Relaxed structures from a DFT study of CH2N adsorbed on Ni/Si-terminated NiSi(010) (axes b < a < c)

They can include metastable forms and reference structures, such as a clean host or a free molecule. Learned potentials proposed many of the starting structures, and made any amorphous part.

A slab (CH2NNi40Si40), relaxed in rev-vdW-DF2 with the first 32 atoms held:
84
Lattice="11.2008 0 0 -5.6004 10.3126 0 0 0 22.5" pbc="T T F"
Ni 1.742 0.04 6
Ni 7.342 0.04 6
Si -0.473 0.931 6
Si 5.128 0.931 6
Ni 1.058 2.618 6
Ni 6.659 2.618 6
Si 3.273 3.509 6
Si 8.873 3.509 6
Ni 1.742 5.196 6
Ni 7.343 5.196 6
Si -0.473 6.087 6
Si 5.128 6.087 6
Ni 1.058 7.774 6
Ni 6.659 7.774 6
Si -2.328 8.666 6
Si 3.273 8.666 6
Si 2.328 1.647 7.682
Si 7.928 1.647 7.682
Ni -1.058 2.538 7.682
Ni 4.542 2.538 7.682
Si 0.473 4.225 7.682
Si 6.073 4.225 7.682
Ni -1.742 5.117 7.682
Ni 3.858 5.117 7.682
Si -3.273 6.803 7.682
Si 2.328 6.803 7.682
Ni -1.058 7.695 7.682
Ni 4.542 7.695 7.682
Si 0.473 9.382 7.682
Si 6.073 9.382 7.682
Ni -1.742 10.273 7.682
Ni 3.858 10.273 7.682
Si -0.465 0.934 9.331
Ni 1.061 2.613 9.323
Ni 6.632 2.625 9.34
Si 3.267 3.515 9.345
Si 8.835 3.532 9.329
Ni 1.043 7.792 9.34
Si 3.239 8.668 9.331
Ni 1.753 0.041 9.375
Ni 7.329 0.052 9.352
Si 5.116 0.908 9.379
Ni 1.744 5.21 9.369
Ni 7.342 5.223 9.378
Si -0.472 6.093 9.358
Si 5.14 6.104 9.357
Ni 6.687 7.794 9.411
Si -2.313 8.689 9.352
Si 2.343 1.626 11.038
Si 7.904 1.663 11.023
Ni -1.104 2.545 10.958
Ni 4.524 2.521 11.018
Si 0.453 4.174 10.963
Si 6.045 4.202 11.024
Ni 3.854 5.125 11.02
Si 2.315 6.841 11.044
Ni -1.058 7.706 10.982
Ni 4.496 7.708 11.001
Si 5.994 9.427 11.016
Ni 3.831 10.3 10.982
Ni -1.71 5.125 11.074
Si -3.204 6.827 11.094
Si 0.512 9.362 11.079
Ni -1.697 10.243 11.152
Ni 1.025 2.643 12.549
Ni 1.726 5.184 12.475
Ni 7.344 5.206 12.537
Ni 6.587 7.837 12.48
Ni 1.624 0.123 12.568
Ni 7.368 0.117 12.612
Ni 6.675 2.674 12.595
Si 5.223 6.058 12.615
Si 3.179 8.667 12.643
Si -0.519 0.961 12.692
Si 5.231 0.952 12.71
Si 3.182 3.459 12.656
Si 8.827 3.46 12.688
Ni 1.067 7.788 12.686
Si -2.513 8.707 12.735
Si -0.393 5.886 12.778
N -0.464 7.292 13.738
C -1.517 8.086 14.29
H -2.198 7.497 14.927
H -1.13 8.942 14.865

A slab (CH2NNi40Si40), relaxed in rev-vdW-DF2 with the first 32 atoms held:
84
Lattice="11.2008 0 0 -5.6004 10.3126 0 0 0 22.5" pbc="T T F"
Ni 1.742 0.04 6
Ni 7.342 0.04 6
Si -0.473 0.931 6
Si 5.128 0.931 6
Ni 1.058 2.618 6
Ni 6.659 2.618 6
Si 3.273 3.509 6
Si 8.873 3.509 6
Ni 1.742 5.196 6
Ni 7.343 5.196 6
Si -0.473 6.087 6
Si 5.128 6.087 6
Ni 1.058 7.774 6
Ni 6.659 7.774 6
Si -2.328 8.666 6
Si 3.273 8.666 6
Si 2.328 1.647 7.682
Si 7.928 1.647 7.682
Ni -1.058 2.538 7.682
Ni 4.542 2.538 7.682
Si 0.473 4.225 7.682
Si 6.073 4.225 7.682
Ni -1.742 5.117 7.682
Ni 3.858 5.117 7.682
Si -3.273 6.803 7.682
Si 2.328 6.803 7.682
Ni -1.058 7.695 7.682
Ni 4.542 7.695 7.682
Si 0.473 9.382 7.682
Si 6.073 9.382 7.682
Ni -1.742 10.273 7.682
Ni 3.858 10.273 7.682
Ni 1.771 0.042 9.341
Ni 7.343 0.032 9.321
Si 5.138 0.938 9.342
Si -0.434 0.955 9.33
Ni 7.361 5.209 9.342
Si 5.167 6.091 9.329
Si 3.267 8.668 9.33
Ni 1.06 2.646 9.379
Ni 6.659 2.637 9.367
Si 3.263 3.523 9.357
Si 8.875 3.512 9.361
Ni 1.717 5.211 9.411
Si -0.482 6.114 9.351
Ni 1.049 7.782 9.374
Ni 6.677 7.79 9.354
Si -2.311 8.642 9.38
Si 2.355 1.621 11.024
Si 7.939 1.594 10.966
Ni 4.546 2.542 11.021
Si 6.083 4.257 11.044
Ni -1.737 5.13 10.98
Ni 3.904 5.134 10.993
Si 2.405 6.852 11.015
Ni 4.568 7.72 10.983
Si 0.459 9.364 11.037
Si 6.093 9.399 11.021
Ni -1.721 10.26 11.013
Ni 3.901 10.281 10.959
Ni -1.094 2.544 11.08
Si 0.406 4.244 11.092
Si -3.308 6.783 11.083
Ni -1.098 7.663 11.152
Ni 1.055 2.625 12.536
Ni 6.669 2.605 12.482
Ni 1.815 5.259 12.477
Ni 1.721 0.093 12.596
Ni 7.372 0.067 12.555
Si 3.174 3.478 12.612
Si 5.225 6.09 12.631
Ni 1.176 7.86 12.569
Ni 6.635 7.854 12.607
Si -0.434 0.88 12.689
Si 5.212 0.88 12.663
Ni 7.329 5.205 12.681
Si -0.286 6.129 12.732
Si -2.426 8.688 12.71
Si 3.317 8.698 12.697
Si 8.787 3.304 12.787
N -2.34 4.717 13.735
C -1.285 5.513 14.282
H -0.61 4.925 14.925
H -1.673 6.373 14.852

A slab (CH2NNi40Si40), relaxed in rev-vdW-DF2 with the first 32 atoms held:
84
Lattice="11.2008 0 0 -5.6004 10.3126 0 0 0 22.5" pbc="T T F"
Ni 1.742 0.04 6
Ni 7.342 0.04 6
Si -0.473 0.931 6
Si 5.128 0.931 6
Ni 1.058 2.618 6
Ni 6.659 2.618 6
Si 3.273 3.509 6
Si 8.873 3.509 6
Ni 1.742 5.196 6
Ni 7.343 5.196 6
Si -0.473 6.087 6
Si 5.128 6.087 6
Ni 1.058 7.774 6
Ni 6.659 7.774 6
Si -2.328 8.666 6
Si 3.273 8.666 6
Si 2.328 1.647 7.682
Si 7.928 1.647 7.682
Ni -1.058 2.538 7.682
Ni 4.542 2.538 7.682
Si 0.473 4.225 7.682
Si 6.073 4.225 7.682
Ni -1.742 5.117 7.682
Ni 3.858 5.117 7.682
Si -3.273 6.803 7.682
Si 2.328 6.803 7.682
Ni -1.058 7.695 7.682
Ni 4.542 7.695 7.682
Si 0.473 9.382 7.682
Si 6.073 9.382 7.682
Ni -1.742 10.273 7.682
Ni 3.858 10.273 7.682
Ni 7.352 0.055 9.34
Ni 1.052 2.614 9.334
Ni 6.649 2.632 9.345
Si 3.258 3.529 9.347
Si 8.859 3.519 9.35
Si -0.451 6.067 9.336
Ni 1.064 7.785 9.338
Si -2.344 8.681 9.33
Ni 1.741 0.044 9.375
Si -0.478 0.929 9.351
Si 5.133 0.93 9.353
Ni 1.742 5.216 9.393
Ni 7.347 5.211 9.366
Si 5.124 6.111 9.369
Ni 6.661 7.791 9.407
Si 3.268 8.675 9.355
Ni -1.059 7.674 10.896
Si 2.338 1.639 11.032
Si 7.915 1.639 11.033
Ni -1.087 2.523 11.01
Ni 4.515 2.543 10.995
Si 0.46 4.166 11.009
Si 6.037 4.224 11.02
Ni 3.856 5.157 11.044
Si -3.2 6.791 11.043
Si 0.472 9.386 10.999
Ni 3.853 10.281 11.045
Ni -1.698 5.108 11.065
Si 2.271 6.857 11.094
Ni 4.489 7.726 11.076
Si 6.031 9.407 11.053
Ni -1.705 10.258 11.065
Ni 1.722 5.209 12.514
Ni 7.337 5.215 12.539
Ni 6.731 7.837 12.52
Ni 1.761 0.068 12.575
Ni 7.285 0.104 12.585
Ni 1.067 2.641 12.585
Ni 6.634 2.658 12.566
Si 8.767 3.459 12.65
Si 5.254 6.112 12.623
Si -0.386 0.91 12.687
Si 5.158 0.954 12.685
Si 3.199 3.492 12.654
Ni 0.881 7.856 12.656
Si -2.294 8.669 12.693
Si 3.085 8.664 12.688
Si -0.411 5.898 12.797
N -0.939 7.948 13.584
C -1.178 6.73 14.349
H -2.23 6.514 14.593
H -0.526 6.642 15.228

A slab (CH2NNi40Si40), relaxed in rev-vdW-DF2 with the first 32 atoms held:
84
Lattice="11.2008 0 0 -5.6004 10.3126 0 0 0 22.5" pbc="T T F"
Ni 1.742 0.04 6
Ni 7.342 0.04 6
Si -0.473 0.931 6
Si 5.128 0.931 6
Ni 1.058 2.618 6
Ni 6.659 2.618 6
Si 3.273 3.509 6
Si 8.873 3.509 6
Ni 1.742 5.196 6
Ni 7.343 5.196 6
Si -0.473 6.087 6
Si 5.128 6.087 6
Ni 1.058 7.774 6
Ni 6.659 7.774 6
Si -2.328 8.666 6
Si 3.273 8.666 6
Si 2.328 1.647 7.682
Si 7.928 1.647 7.682
Ni -1.058 2.538 7.682
Ni 4.542 2.538 7.682
Si 0.473 4.225 7.682
Si 6.073 4.225 7.682
Ni -1.742 5.117 7.682
Ni 3.858 5.117 7.682
Si -3.273 6.803 7.682
Si 2.328 6.803 7.682
Ni -1.058 7.695 7.682
Ni 4.542 7.695 7.682
Si 0.473 9.382 7.682
Si 6.073 9.382 7.682
Ni -1.742 10.273 7.682
Ni 3.858 10.273 7.682
Si 5.174 0.897 9.311
Ni 6.675 2.63 9.335
Si 3.23 3.548 9.303
Ni 7.355 5.214 9.342
Ni 1.058 7.769 9.337
Si -2.346 8.667 9.347
Ni 1.737 0.051 9.361
Ni 7.357 0.053 9.378
Si -0.488 0.944 9.377
Ni 1.048 2.634 9.394
Si 8.871 3.516 9.361
Ni 1.731 5.213 9.386
Si -0.481 6.093 9.354
Si 5.123 6.095 9.369
Ni 6.645 7.791 9.357
Si 3.269 8.676 9.357
Ni 4.555 2.538 10.814
Si 2.398 1.639 11.015
Si 6.08 4.244 10.996
Ni -1.748 5.133 11.044
Si -3.279 6.807 11.042
Ni -1.084 7.688 11.025
Ni 4.506 7.713 11.041
Si 0.479 9.321 11.006
Si 6.053 9.38 11.041
Ni -1.7 10.275 11.009
Si 7.882 1.674 11.092
Ni -1.108 2.546 11.08
Si 0.431 4.231 11.06
Ni 3.904 5.106 11.091
Si 2.33 6.797 11.064
Ni 3.841 10.301 11.079
Ni 1.113 2.638 12.522
Ni 1.78 0.068 12.55
Ni 7.233 0.092 12.585
Si 3.268 3.421 12.629
Ni 1.768 5.19 12.583
Ni 7.302 5.255 12.59
Ni 1.043 7.801 12.608
Ni 6.678 7.835 12.587
Si -0.343 0.914 12.668
Si 5.086 0.862 12.706
Ni 6.545 2.726 12.684
Si 8.736 3.526 12.681
Si -0.373 6.041 12.693
Si 5.19 6.144 12.687
Si -2.374 8.638 12.691
Si 3.149 8.68 12.685
N 4.607 2.473 13.569
C 5.498 2.994 14.466
H 5.335 4.014 14.821
H 6.042 2.306 15.121

A slab (CH2NNi40Si40), relaxed in rev-vdW-DF2 with the first 32 atoms held:
84
Lattice="11.2008 0 0 -5.6004 10.3126 0 0 0 22.5" pbc="T T F"
Ni 1.742 0.04 6
Ni 7.342 0.04 6
Si -0.473 0.931 6
Si 5.128 0.931 6
Ni 1.058 2.618 6
Ni 6.659 2.618 6
Si 3.273 3.509 6
Si 8.873 3.509 6
Ni 1.742 5.196 6
Ni 7.343 5.196 6
Si -0.473 6.087 6
Si 5.128 6.087 6
Ni 1.058 7.774 6
Ni 6.659 7.774 6
Si -2.328 8.666 6
Si 3.273 8.666 6
Si 2.328 1.647 7.682
Si 7.928 1.647 7.682
Ni -1.058 2.538 7.682
Ni 4.542 2.538 7.682
Si 0.473 4.225 7.682
Si 6.073 4.225 7.682
Ni -1.742 5.117 7.682
Ni 3.858 5.117 7.682
Si -3.273 6.803 7.682
Si 2.328 6.803 7.682
Ni -1.058 7.695 7.682
Ni 4.542 7.695 7.682
Si 0.473 9.382 7.682
Si 6.073 9.382 7.682
Ni -1.742 10.273 7.682
Ni 3.858 10.273 7.682
Ni 7.339 0.043 9.346
Si -0.442 0.918 9.346
Ni 1.059 2.623 9.342
Ni 6.63 2.637 9.324
Si 8.849 3.534 9.332
Ni 1.756 0.043 9.37
Si 5.121 0.931 9.358
Si 3.265 3.513 9.351
Ni 1.741 5.202 9.369
Ni 7.343 5.214 9.385
Si -0.465 6.088 9.371
Si 5.135 6.112 9.353
Ni 1.056 7.791 9.36
Ni 6.67 7.792 9.364
Si -2.315 8.673 9.363
Si 3.265 8.672 9.35
Ni -1.072 2.526 10.928
Si 2.324 1.654 11.05
Si 7.895 1.658 10.963
Ni 4.512 2.519 11.024
Si 6.036 4.204 11.032
Ni 3.867 5.133 11.023
Si 2.333 6.808 11.033
Ni -1.054 7.713 11.049
Ni 4.531 7.715 11.037
Si 6.054 9.399 11.044
Ni 3.894 10.285 11.012
Si 0.504 4.154 11.068
Ni -1.695 5.106 11.075
Si -3.237 6.806 11.054
Si 0.521 9.401 11.081
Ni -1.726 10.285 11.061
Ni 6.641 2.644 12.55
Ni 1.76 5.231 12.575
Ni 7.345 5.2 12.552
Si 5.232 6.064 12.645
Ni 1.073 7.817 12.594
Ni 6.68 7.818 12.578
Ni 1.73 0.033 12.665
Ni 7.521 0.138 12.657
Si 5.274 0.862 12.694
Ni 1.114 2.593 12.69
Si 8.798 3.445 12.706
Si 3.209 3.501 12.657
Si -0.359 6.07 12.67
Si 3.205 8.58 12.706
Si -2.377 8.651 12.705
Si 9.801 1.276 12.919
N 0.217 1.208 13.698
C 0.746 0.196 14.43
H 5.707 9.673 14.743
H 1.604 0.423 15.08
